Tetragonal Mg2TeF2 from first principles

Mg2TeF2 was modelled from Sr2TeF2 (I4/mmm; itself a constructed crystal) by replacing Sr by Mg.

Method
We optimised the atoms and lattice with plane-wave r2SCAN in VASP, keeping the symmetry. For comparison we relaxed it with PBEsol (VASP) and the machine-learned potential PET-MAD-S 1.6.

Computing times, on virtual CPUs of a shared Intel Xeon server
Method | k-points | One run
r2SCAN (VASP) | 9×9×9 | 4.1 min on 1 CPU
PBEsol (VASP) | 9×9×9 | 45 s on 1 CPU
HLE17 (VASP) | 9×9×9 | 3.3 min on 1 CPU
MS2 (VASP) | 9×9×9 | 8.5 min on 1 CPU
HSE06 (VASP) | 8×8×8 | 9.4 min on 6 CPUs
PET-MAD-S 1.6 | n/a | under 1 s on 1 CPU
One run is the wall time to compute the 5-atom cell from scratch, at fixed geometry with those k-points, plus any analysis of its bands, orbitals and charges, which differs between methods. HSE06 (VASP) takes its exact exchange from every second k-point along each axis.

A machine-learned potential finds that this structure, once disturbed, distorts and gains at least 40 meV per atom. The density of states is a broadened average over interpolated bands, and can be 20% or more from the value at the Fermi level itself.

Properties
Property | r2SCAN | PBEsol | PET-MAD-S 1.6
Formation energy (eV/atom) | −2.467 | −2.271 | −2.441
Volume per atom (Å³) | 15.33 | 15.26 | 15.52
Bulk modulus (GPa) | n/a | 75 | 67
Density of states at E_F (states/eV per atom) | 0.12 | 0.12 | n/a
Shear modulus (GPa) | n/a | 31 | 29
Debye temperature from elasticity (K) | n/a | 344 | 334
Highest phonon at Γ (cm⁻¹) | n/a | 356 | 357

It has no band gap in r2SCAN, and the states at the Fermi level are mainly Te p. It has none in HSE06 either.

Stability
At 0 K, PBEsol finds no imaginary vibration at the zone centre, though PET-MAD-S 1.6 finds it unstable, with imaginary vibration in a supercell of 40 atoms (down to 102i cm⁻¹).

Structure
{"space_group": "I4/mmm (No. 139)", "abc_angstrom": [3.674, 3.674, 11.362], "angles": [90, 90, 90], "sites": [["F", "4d", 0, 0.5, 0.25], ["Mg", "4e", 0, 0, 0.3471], ["Te", "2a", 0, 0, 0]]}